Relaxed crystal structures

DyTaC2 (R-3m), relaxed in r2SCAN:
{"group": "R-3m", "cell": {"a": 3.294, "c": 16.746}, "sites": [["Dy", "3a", 0, 0, 0], ["Ta", "3b", 0, 0, 0.5], ["C", "6c", 0, 0, 0.2389]]}
